Relaxed surfaces of LiBaBO3 (P21/c)

Miller indices refer to the conventional cell with roughly a = 6.5 Å, b = 7.1 Å, c = 7.4 Å, beta = 118.0°. A slab's termination, or an adsorbate's site, needn't be the most stable one. Unless it was free, the lattice is the bulk crystal's, which may come from another functional.

A (10-1) slab (8 B, 8 Ba, 8 Li and 24 O atoms), relaxed in r2SCAN:
48
Lattice="7.1138 0 0 0 7.2265 0 0 0 26.3699" pbc="T T F"
O 5.891 4.141 8.102
Li 6.593 6.075 8.085
Ba 4.647 1.648 8.345
O 0.028 0.899 8.521
B 4.749 4.789 8.52
O 4.767 6.178 8.63
O 3.617 4.094 8.928
B 1.138 0.245 9.007
O 1.065 6.09 9.175
Ba 1.03 3.394 9.325
O 2.282 0.917 9.395
Li 3.03 6.105 9.519
Li 4.062 3.873 10.836
O 4.856 1.869 10.955
Ba 6.121 6.572 11.194
B 5.954 2.523 11.469
O 3.497 5.838 11.487
O 5.942 3.906 11.557
O 7.087 1.85 11.876
O 2.376 3.776 11.877
B 2.383 5.169 11.946
Ba 2.563 1.077 12.201
O 1.302 5.815 12.496
Li 0.503 3.876 12.605
Li 6.611 1.553 13.764
O 5.811 6.84 13.874
Ba 4.55 4.351 14.169
B 4.731 0.26 14.424
O 4.738 1.652 14.493
O 0.027 3.578 14.494
O 1.172 1.522 14.813
B 1.16 2.905 14.9
O 3.617 6.817 14.883
Ba 0.993 6.083 15.176
O 2.258 3.56 15.415
Li 3.052 1.555 15.534
Li 4.084 6.55 16.851
Ba 6.084 2.034 17.044
O 4.832 4.511 16.975
O 6.048 6.565 17.195
O 3.497 1.334 17.442
B 5.976 5.184 17.363
O 2.347 6.477 17.74
O 7.086 4.529 17.849
B 2.365 0.639 17.85
Ba 2.467 3.78 18.025
O 1.223 1.288 18.268
Li 0.521 6.58 18.285
